Relaxed surfaces of TcCrOF5 (P2/c)

Miller indices refer to the conventional cell with roughly a = 5.4 Å, b = 5.3 Å, c = 7.4 Å, beta = 91.5°. A slab's termination, or an adsorbate's site, needn't be the most stable one. Unless it was free, the lattice is the bulk crystal's, which may come from another functional.

A (11-1) slab (16 Cr, 80 F, 16 O and 16 Tc atoms), relaxed in r2SCAN+U with the first 64 atoms held:
128
Lattice="8.8956 0 0 -2.2959 13.2452 0 0 0 29.6861" pbc="T T F"
F 6.167 5.32 11.653
F 0.571 11.942 11.653
F 7.72 3.112 11.834
F 2.124 9.735 11.834
F 0.964 0.601 11.877
F 4.264 7.223 11.877
Tc 6.34 1.68 12.117
Cr 7.99 4.985 12.115
Tc 0.745 8.302 12.117
Cr 2.395 11.607 12.115
F 4.978 0.234 12.377
F 2.817 2.727 12.358
F -0.618 6.856 12.377
F 6.117 9.35 12.358
F 0.922 4.646 12.571
F 4.222 11.269 12.571
O 7.576 0.845 13.254
O 1.981 7.468 13.254
F 5.545 2.722 13.638
F 3.418 5.097 13.557
F -0.051 9.344 13.638
F 6.718 11.719 13.557
Tc 0.43 0.444 13.801
Cr 2.082 3.75 13.797
Tc 3.73 7.066 13.801
Cr 5.381 10.373 13.797
F 7.517 4.802 13.959
F 1.921 11.425 13.959
F 0.73 2.412 14.06
F 4.03 9.035 14.06
O 2.178 0.042 14.349
O 5.478 6.664 14.349
F 3.24 2.847 15.023
F 6.539 9.469 15.023
F 4.793 0.639 15.203
F 1.337 4.75 15.246
F -0.803 7.262 15.203
F 4.637 11.373 15.246
Cr 5.063 2.512 15.485
Tc 6.713 5.829 15.487
Cr -0.532 9.134 15.485
Tc 1.118 12.452 15.487
F 8.786 0.254 15.727
F 5.351 4.383 15.746
F 3.19 6.877 15.727
F -0.245 11.006 15.746
F 6.89 2.173 15.941
F 1.295 8.796 15.941
O 7.949 4.995 16.624
O 2.354 11.617 16.624
F 0.491 2.624 16.927
F 3.791 9.246 16.927
F 2.618 0.249 17.008
F 5.918 6.871 17.008
Cr 8.05 1.277 17.167
Tc 0.803 4.593 17.171
Cr 2.454 7.9 17.167
Tc 4.103 11.216 17.171
F 4.59 2.329 17.329
F -1.006 8.951 17.329
F 1.103 6.561 17.43
F 4.403 13.184 17.43
O 2.551 4.191 17.719
O 5.85 10.814 17.719
F 0.908 3.276 7.122
F 4.208 9.898 7.122
F 5.985 0.992 8.022
F 0.389 7.615 8.022
F 1.772 5.476 8.47
F 5.071 12.099 8.47
F 3.841 3.131 8.573
F 7.14 9.754 8.573
Cr 7.552 0.741 8.794
Tc 0.46 3.995 8.768
Cr 1.956 7.364 8.794
Tc 3.759 10.618 8.768
F 7.877 2.648 8.873
F 2.281 9.271 8.873
F 0.557 0.413 9.067
F 3.857 7.036 9.068
O 1.51 3.222 9.986
O 4.81 9.845 9.986
F 3.077 0.908 10.064
F 6.377 7.531 10.064
F -0.451 5.117 10.242
F 2.849 11.74 10.242
Tc 3.404 2.875 10.363
Cr 5.007 6.213 10.391
Tc 6.704 9.498 10.363
Cr -0.589 12.836 10.391
F 7.184 0.612 10.619
F 3.663 4.84 10.647
F 1.589 7.235 10.619
F -1.932 11.462 10.647
O 5.115 2.492 10.938
O -0.481 9.115 10.938
F 0.254 0.349 18.367
F 3.554 6.971 18.367
F 7.196 2.238 18.572
F 5.223 4.846 18.649
F 1.6 8.86 18.572
F -0.372 11.469 18.649
Tc 3.793 3.455 18.86
Tc 7.093 10.078 18.86
Cr 2.068 0.145 18.971
Cr 5.368 6.767 18.971
F 0.343 4.224 19.072
F 3.643 10.847 19.072
F 2.425 2.023 19.185
F 5.724 8.645 19.185
O 5.076 2.498 19.987
O -0.52 9.121 19.987
F 6.196 0.048 20.185
Cr -0.788 5.29 20.236
F 0.601 6.67 20.184
Cr 2.512 11.913 20.235
F 3.184 4.447 20.322
F 6.484 11.069 20.322
F 6.622 6.506 20.414
F 1.026 13.129 20.414
Tc 6.671 1.907 20.605
Tc 1.075 8.529 20.605
O 8.325 1.622 20.711
O 2.73 8.245 20.71
F 7.053 3.835 20.988
F 1.457 10.457 20.988
F 6.139 1.621 22.339
F 0.544 8.243 22.339

A (001) slab (8 Cr, 40 F, 8 O and 8 Tc atoms, net moment 4 μB), relaxed in r2SCAN+U with the first 28 atoms held:
64
Lattice="5.1027 0 0 0 10.7164 0 0 0 28.9633" pbc="T T F"
F 3.448 0.738 12.248
F 4.147 3.337 12.217
F 3.448 6.096 12.248
F 4.147 8.695 12.217
Cr 2.549 2.372 12.667
Tc 5.102 5.045 12.666
Cr 2.549 7.73 12.667
Tc 5.102 10.403 12.666
F 0.971 1.387 13.112
F 1.672 4.018 13.092
F 0.971 6.745 13.112
F 1.672 9.376 13.092
F 3.132 2.22 14.483
O 4.656 4.89 14.48
F 3.132 7.578 14.483
O 4.656 10.248 14.48
F 0.956 3.027 15.847
F 0.956 8.385 15.847
F 1.654 0.429 15.878
F 1.654 5.787 15.878
Cr 2.553 2.062 16.297
Tc 0.001 4.735 16.296
Cr 2.553 7.42 16.297
Tc 0.001 10.093 16.296
F 4.131 1.077 16.742
F 3.43 3.708 16.722
F 4.131 6.435 16.742
F 3.43 9.067 16.722
O 4.544 5.74 7.527
F 3.418 8.457 7.466
F 1.608 0.998 8.41
F 1.015 3.73 8.435
F 1.846 6.418 8.633
F 1.052 9.021 8.599
Cr 2.591 2.711 8.927
Tc 0.112 5.43 9
Cr 2.72 8.062 9.07
Tc 0.11 10.651 9.118
F 4.21 1.607 9.206
F 3.556 4.306 9.449
F 4.273 7.16 9.685
F 3.525 9.764 9.655
O 0.506 5.196 10.836
O 0.579 10.601 10.839
F 1.931 2.468 10.946
F 1.958 7.896 10.9
F 1.932 7.231 18.01
F 1.985 1.943 18.079
O 0.555 4.629 18.132
O 0.52 9.917 18.117
F 3.534 0.087 19.35
F 4.284 2.744 19.347
F 4.321 7.974 19.467
F 3.596 5.355 19.79
Cr 2.715 1.678 19.93
Tc 0.179 4.368 19.854
Cr 2.666 7.102 20.002
Tc 0.126 9.759 19.96
F 1.084 0.782 20.348
F 1.76 3.358 20.393
F 1.806 8.788 20.426
F 1.083 5.96 20.574
O 4.515 9.623 21.44
F 3.4 1.673 21.572
